Relaxed surfaces of Cu2SiTe3 (Cmc21)

Miller indices refer to the conventional cell with roughly a = 12.6 Å, b = 7.3 Å, c = 6.9 Å. A slab's termination, or an adsorbate's site, needn't be the most stable one. Unless it was free, the lattice is the bulk crystal's, which may come from another functional.

A (100) slab (8 Cu, 4 Si and 12 Te atoms), relaxed in r2SCAN:
24
Lattice="6.9032 0 0 0 7.2303 0 0 0 24.6957" pbc="T T F"
Te 0.862 2.279 7.049
Te 4.314 4.952 7.049
Cu 3.214 2.791 7.733
Cu 6.666 4.44 7.733
Si 0.192 1.243 9.213
Si 3.644 5.987 9.213
Te 4.454 1.211 9.256
Te 1.002 6.019 9.256
Te 0.921 2.399 11.324
Cu 3.474 2.428 11.287
Cu 0.022 4.803 11.287
Te 4.372 4.832 11.324
Cu 0.022 1.188 13.408
Te 4.372 1.216 13.372
Te 0.921 6.014 13.372
Cu 3.474 6.043 13.408
Te 1.002 2.404 15.44
Te 4.454 4.826 15.44
Si 3.644 2.372 15.483
Si 0.192 4.859 15.483
Cu 6.666 0.824 16.962
Cu 3.214 6.406 16.962
Te 4.314 1.336 17.647
Te 0.862 5.894 17.647

A (010) slab (12 Cu, 6 Si and 18 Te atoms), relaxed in r2SCAN with the first 12 atoms held:
36
Lattice="6.9032 0 0 0 12.5038 0 0 0 22.7269" pbc="T T F"
Cu 6.885 4.185 10.745
Cu 6.885 8.319 10.745
Si 0.124 0 10.78
Te 4.384 0 10.794
Te 4.325 4.16 10.78
Te 4.325 8.344 10.78
Te 0.874 2.092 11.947
Te 0.932 6.252 11.933
Si 3.576 6.252 11.947
Te 0.874 10.412 11.947
Cu 3.434 2.067 11.982
Cu 3.434 10.437 11.982
Te 4.352 6.252 6.959
Te 4.172 2.072 7.057
Te 4.172 10.432 7.057
Cu 6.53 2.158 7.828
Cu 6.53 10.346 7.828
Si 6.595 6.252 7.857
Te 0.882 0 8.316
Si 3.573 0 8.314
Te 0.966 4.199 8.312
Cu 3.564 4.224 8.335
Te 0.966 8.305 8.312
Cu 3.564 8.28 8.335
Cu 0.112 2.028 14.392
Te 4.418 2.053 14.414
Si 0.121 6.252 14.412
Te 4.334 6.252 14.411
Cu 0.112 10.476 14.392
Te 4.418 10.451 14.414
Si 3.143 0 14.87
Cu 3.079 4.094 14.899
Cu 3.079 8.41 14.899
Te 0.72 4.18 15.67
Te 0.72 8.324 15.67
Te 0.9 0 15.768

A (021) slab (16 Cu, 8 Si and 24 Te atoms), relaxed in r2SCAN with the first 18 atoms held:
48
Lattice="9.9905 0 0 -2.1658 9.7529 0 0 0 27.0703" pbc="T T F"
Te 1.571 1.422 11.811
Te 4.128 4.703 11.825
Te 6.777 7.911 11.811
Te 7.41 2.071 12.418
Te 0.057 5.287 12.378
Te 2.676 8.551 12.378
Cu -0.201 2.812 13.029
Cu 5.036 9.34 13.029
Si 2.307 6.165 13.065
Cu 3.044 0.208 13.535
Cu 8.282 6.736 13.535
Si 5.577 3.541 13.632
Te 4.173 1.985 15.014
Te 6.791 5.249 15.014
Te -0.642 8.53 15.028
Te 0.071 2.625 15.58
Te 2.64 5.897 15.62
Te 5.278 9.114 15.58
Te 3.77 7.32 8.245
Te 1.271 4.003 8.486
Te 8.785 0.755 8.73
Si 3.525 4.852 8.808
Te 7.467 4.62 9
Te -0.138 8.077 8.971
Te 4.815 1.411 9.064
Cu 5.65 8.285 9.536
Si 7.02 2.301 9.85
Cu -0.264 5.628 9.827
Cu 2.25 8.706 9.827
Cu 5.427 5.864 9.906
Cu 3.013 2.94 10.206
Si -1.703 9.404 10.405
Cu 2.428 3.354 16.339
Si 9.734 0.242 16.355
Cu 5.077 6.368 16.556
Cu 8.259 3.978 16.745
Cu 5.681 0.884 16.832
Si 0.726 7.367 16.882
Cu 4.089 8.345 17.708
Cu 2.278 1.365 18.193
Si 4.941 4.431 18.243
Te -0.636 5.784 18.21
Te 6.713 2.712 18.337
Te 1.779 9.178 18.309
Cu 7.674 7.541 18.646
Te -0.007 0.296 18.811
Te 2.661 3.735 18.898
Te 5.359 6.727 19.212

A (110) slab (8 Cu, 4 Si and 12 Te atoms), relaxed in r2SCAN:
24
Lattice="6.9032 0 0 0 7.2219 0 0 0 24.7322" pbc="T T F"
Te 4.44 4.067 6.952
Te 0.915 6.581 7.053
Si 6.701 4.534 7.742
Cu 3.245 6.079 7.872
Cu 6.896 0.536 9.188
Te 0.964 2.933 9.211
Cu 3.512 3.174 9.166
Te 4.346 0.674 9.263
Cu 0.042 4.188 11.289
Te 4.386 4.235 11.348
Te 0.991 6.59 11.272
Si 3.636 6.639 11.318
Si 0.185 0.583 13.414
Te 0.934 2.987 13.385
Cu 3.494 3.033 13.444
Te 4.443 0.632 13.461
Te 4.415 4.289 15.521
Te 0.895 6.548 15.469
Cu 3.445 6.686 15.544
Cu 0.061 4.048 15.566
Cu 6.697 1.143 16.86
Si 3.25 2.688 16.99
Te 4.366 0.641 17.68
Te 0.989 3.155 17.781
